Relaxed point defects in CaMgO2 (Pmmn)

Each is one defect in a periodic cell, named by the atoms that it adds and removes. Nearby atoms may have rearranged, and its site needn't be the most stable one. Unless it was free, the lattice is the bulk crystal's, which may come from another functional.

One interstitial Cu atom (Ca20CuMg20O40, atomic moments summing to 0.6 μB), loosely relaxed in r2SCAN:
81
Lattice="-6.2961 4.5984 6.3978 -6.2961 4.5984 -6.3978 -9.4442 -4.5984 0" pbc="T T T"
Ca -14.893 1.257 -5.625
Ca -11.849 1.153 -5.521
O -8.911 3.303 -5.505
Mg -13.235 -1.33 -3.965
Mg -7.763 2.872 -4.014
Mg -13.38 3.546 -3.956
O -10.265 1.098 -3.856
Mg -10.394 3.464 -3.944
O -10.196 5.742 -3.851
O -13.395 1.285 -3.822
O -16.443 1.587 -3.787
Cu -6.157 4.33 -3.783
O -11.777 -1.161 -2.558
O -8.677 -1.158 -2.543
Mg -11.829 1.136 -2.462
Mg -5.483 1.103 -2.464
O -5.321 3.147 -2.507
O -8.834 3.297 -2.511
O -11.839 3.512 -2.539
O -14.909 3.611 -2.501
Mg -11.783 5.79 -2.46
Mg -8.619 5.843 -2.478
Mg -8.772 0.993 -2.402
Mg -14.875 1.558 -2.392
O -10.205 -3.457 -0.953
O -7.088 1.143 -0.983
O -16.501 1.179 -0.985
O -13.386 1.197 -0.961
Ca -7.053 3.45 -0.995
O -16.582 5.745 -0.991
O -10.196 5.761 -0.97
Ca -7.077 -1.13 -0.875
O -10.273 1.124 -0.941
O -3.865 1.114 -0.923
Ca -19.623 3.473 -0.915
Ca -16.556 3.472 -0.879
O -13.368 5.791 -0.912
Ca -13.33 -1.165 -0.844
Ca -10.253 -1.17 -0.84
Ca -13.332 3.51 -0.823
Ca -10.254 3.457 -0.838
Ca -15.08 5.616 0.735
Ca -14.953 1.133 0.841
Ca -8.632 1.201 0.827
Ca -5.473 1.177 0.826
Ca -8.621 5.727 0.82
O -11.806 -1.133 0.939
O -8.64 -1.065 0.921
O -5.569 -1.127 0.949
Ca -2.277 1.089 0.924
Ca -11.812 1.173 0.853
O -14.956 3.399 0.924
O -11.797 3.477 0.948
O -8.625 3.464 0.912
O -5.503 3.454 0.918
Ca -11.783 5.795 0.867
O -11.48 8.072 0.863
O -18.016 3.435 0.951
Mg -13.363 -1.134 2.427
Mg -10.223 -1.018 2.432
Mg -7.063 3.443 2.447
Mg -13.392 3.451 2.438
Mg -10.213 3.465 2.437
O -16.515 1.135 2.546
O -13.384 1.172 2.529
O -10.22 1.189 2.522
O -7.057 1.19 2.534
Mg -16.522 3.404 2.453
O -13.484 5.609 2.492
O -10.181 5.679 2.527
O -11.802 -1.061 3.816
O -5.495 3.447 3.838
O -11.814 3.482 3.815
Mg -14.945 1.153 3.921
Mg -11.814 1.168 3.918
Mg -8.636 1.194 3.921
O -8.633 3.438 3.856
Mg -8.625 5.682 3.957
O -13.361 1.185 5.409
Ca -10.266 3.437 5.503
Ca -7.048 3.461 5.59

One interstitial Cu atom (Ca20CuMg20O40, charge +2, atomic moments summing to 0.9 μB), loosely relaxed in r2SCAN:
81
Lattice="-6.2961 4.5984 6.3978 -6.2961 4.5984 -6.3978 -9.4442 -4.5984 0" pbc="T T T"
Ca -11.852 1.155 -5.495
O -8.725 3.384 -5.489
Mg -7.487 2.906 -4.068
Mg -10.301 3.472 -3.955
Mg -13.358 3.597 -3.952
Mg -13.202 -1.381 -3.925
O -10.246 1.138 -3.852
O -16.464 1.391 -3.888
O -13.495 1.16 -3.78
Cu -15.415 -0.089 -3.565
O -5.408 3.123 -2.556
O -18.101 3.445 -2.557
O -11.808 3.473 -2.552
O -8.638 3.468 -2.594
O -8.659 -1.161 -2.544
O -11.777 -1.148 -2.545
Mg -5.478 1.041 -2.462
O -14.919 3.617 -2.5
Mg -11.783 5.789 -2.471
Mg -8.658 5.81 -2.481
Mg -8.712 0.993 -2.431
Mg -11.798 1.156 -2.447
Mg -14.78 1.691 -2.238
O -16.43 1.164 -1.054
O -10.217 -3.448 -0.951
O -10.228 1.146 -0.968
O -7.079 1.143 -0.988
O -3.901 1.139 -0.953
O -16.59 5.754 -0.953
O -10.205 5.769 -0.951
Ca -10.239 -1.142 -0.852
Ca -7.058 -1.13 -0.87
O -13.343 1.217 -0.929
Ca -10.2 3.449 -0.889
Ca -7.058 3.429 -0.876
Ca -19.671 3.466 -0.893
O -13.354 5.797 -0.918
Ca -13.342 -1.137 -0.838
Ca -16.582 3.487 -0.842
Ca -13.293 3.543 -0.792
Ca -8.615 -3.301 0.702
Ca -2.358 1.136 0.843
Ca -8.643 1.18 0.834
Ca -5.489 1.163 0.834
Ca -15.054 5.651 0.761
Ca -11.768 5.737 0.849
Ca -8.592 5.713 0.812
O -11.797 -1.143 0.94
Ca -14.929 1.138 0.867
Ca -11.787 1.17 0.861
O -18.136 3.428 0.949
O -14.973 3.413 0.922
O -5.492 3.449 0.925
O -11.758 3.468 0.944
O -8.617 3.452 0.907
O -8.636 -1.09 0.951
O -5.533 -1.145 0.961
O -11.915 8.112 1.13
Mg -13.361 -1.139 2.437
Mg -10.228 -1.043 2.436
Mg -13.381 3.44 2.447
Mg -10.205 3.446 2.438
Mg -7.062 3.433 2.439
O -3.913 1.145 2.536
O -16.514 1.154 2.545
O -13.367 1.17 2.548
O -10.219 1.163 2.543
O -7.062 1.178 2.542
Mg -16.51 3.405 2.462
O -13.439 5.609 2.494
O -10.176 5.71 2.511
O -8.645 3.443 3.839
O -5.497 3.45 3.842
O -11.797 3.471 3.828
Mg -14.944 1.157 3.916
Mg -11.805 1.185 3.93
Mg -8.648 1.179 3.925
Mg -8.624 5.683 3.945
O -13.372 1.159 5.44
Ca -10.247 3.438 5.529
Ca -7.096 3.461 5.515
